Relaxed structures from a DFT study of a free-standing (001) film of 6 cation layers cut from antipolar orthorhombic (Pbca) HfO2; indexed on a 10.0 × 5.2 × 5.0 Å cell, with 2 × (O replaced by 2 F) on each face per 52 Å² cell

They can include metastable forms, forms that only their symmetry keeps from distorting, and reference structures, such as a clean host or a free molecule. Many lattices were held, and may come from another functional. Learned potentials proposed many of the starting structures, and made any amorphous part.

A film (8 F, 24 Hf and 44 O atoms), relaxed in r2SCAN+rVV10:
76
Lattice="5.2154 0 0 0 9.9764 0 0 0 32.1" pbc="T T F"
F 5.144 0.212 6.989
F 2.534 4.77 6.988
F 1.881 2.061 8.144
F 4.488 2.924 8.143
Hf 0.048 1.051 8.685
Hf 2.655 3.934 8.686
O 3.83 0.141 9.732
O 1.222 4.845 9.732
O 3.787 5.249 9.733
O 1.18 9.714 9.733
O 0.686 2.158 10.473
O 3.293 2.828 10.474
Hf 2.396 1.066 10.969
Hf 5.004 3.92 10.97
Hf 2.408 6.069 11.056
Hf 5.016 8.894 11.056
O 0.619 7.086 11.556
O 3.227 7.877 11.555
O 3.95 0.245 12.279
O 1.342 4.742 12.279
O 3.83 5.219 12.293
O 1.222 9.745 12.293
O 1.979 2.046 12.961
O 4.586 2.941 12.96
Hf 0.17 6.139 13.501
Hf 2.778 8.825 13.502
Hf 0.178 1.199 13.567
Hf 2.785 3.789 13.567
O 1.953 7.066 14.105
O 4.56 7.898 14.105
O 3.844 0.23 14.782
O 1.236 4.758 14.783
O 3.967 5.227 14.8
O 1.359 9.738 14.8
O 0.637 2.085 15.469
O 3.245 2.903 15.469
Hf 2.419 6.125 16.017
Hf 5.027 8.841 16.016
Hf 2.419 1.136 16.081
Hf 5.027 3.852 16.081
O 0.638 7.074 16.628
O 3.245 7.892 16.628
O 3.967 0.239 17.297
O 1.358 4.751 17.297
O 3.844 5.219 17.315
O 1.236 9.747 17.315
O 1.952 2.079 17.993
O 4.559 2.911 17.993
Hf 0.177 6.189 18.531
Hf 2.785 8.778 18.531
Hf 0.17 1.152 18.596
Hf 2.777 3.838 18.596
O 1.978 7.035 19.136
O 4.586 7.932 19.137
O 3.829 0.233 19.804
O 1.222 4.759 19.805
O 3.95 5.235 19.819
O 1.342 9.732 19.819
O 0.618 2.1 20.541
O 3.226 2.892 20.543
Hf 2.408 1.083 21.041
Hf 5.015 3.909 21.042
Hf 2.396 6.057 21.128
Hf 5.003 8.912 21.128
O 0.686 7.15 21.623
O 3.292 7.82 21.621
O 3.787 0.265 22.364
O 1.179 4.729 22.365
O 3.829 5.134 22.366
O 1.222 9.837 22.366
Hf 0.048 6.045 23.411
Hf 2.655 8.926 23.411
F 4.491 7.921 23.949
F 1.884 7.052 23.951
F 5.141 5.217 25.112
F 2.534 9.761 25.109

A film (8 F, 24 Hf and 44 O atoms), relaxed in r2SCAN+rVV10:
76
Lattice="5.2154 0 0 0 9.9764 0 0 0 32.1" pbc="T T F"
F 5.092 0.043 6.995
F 2.368 4.559 7.125
F 1.844 1.897 7.916
F 4.346 2.819 8.074
Hf 0.017 1.034 8.594
Hf 2.441 3.721 8.819
O 3.83 0.113 9.719
O 1.146 4.966 9.733
O 3.688 5.122 9.739
O 1.153 9.75 9.749
O 0.891 2.351 10.184
O 3.414 2.709 10.468
Hf 2.397 1.02 10.944
Hf 4.987 3.959 10.927
Hf 2.394 6.074 11.033
Hf 5.004 8.892 11.051
O 3.206 7.89 11.543
O 0.603 7.093 11.569
O 3.95 0.244 12.274
O 1.35 4.742 12.263
O 3.832 5.228 12.283
O 1.212 9.751 12.29
O 1.948 2.06 12.899
O 4.584 2.928 12.928
Hf 2.788 3.782 13.542
Hf 0.17 6.133 13.491
Hf 2.773 8.816 13.495
Hf 0.173 1.199 13.571
O 1.949 7.064 14.106
O 4.554 7.891 14.102
O 3.841 0.221 14.778
O 1.237 4.748 14.771
O 3.965 5.217 14.79
O 1.359 9.735 14.796
O 3.251 2.886 15.442
O 0.644 2.083 15.46
Hf 2.419 6.115 16.007
Hf 5.026 8.83 16.01
Hf 2.422 1.128 16.078
Hf 5.026 3.848 16.069
O 0.637 7.065 16.623
O 3.245 7.882 16.626
O 3.967 0.23 17.292
O 1.359 4.741 17.289
O 3.844 5.21 17.307
O 1.236 9.739 17.31
O 1.953 2.072 17.986
O 4.557 2.9 17.979
Hf 0.178 6.181 18.524
Hf 2.786 8.769 18.525
Hf 0.17 1.145 18.589
Hf 2.778 3.831 18.59
O 1.979 7.027 19.132
O 4.587 7.923 19.132
O 3.831 0.226 19.798
O 1.223 4.75 19.799
O 3.951 5.227 19.812
O 1.343 9.724 19.813
O 0.62 2.094 20.534
O 3.228 2.885 20.536
Hf 2.409 1.076 21.035
Hf 5.017 3.902 21.037
Hf 2.397 6.05 21.122
Hf 5.005 8.905 21.122
O 0.688 7.144 21.619
O 3.295 7.812 21.617
O 3.788 0.257 22.357
O 1.181 4.723 22.359
O 3.831 5.126 22.36
O 1.223 9.831 22.36
Hf 0.049 6.039 23.405
Hf 2.656 8.919 23.405
F 1.884 7.046 23.948
F 4.492 7.914 23.945
F 5.142 5.21 25.105
F 2.538 9.758 25.101
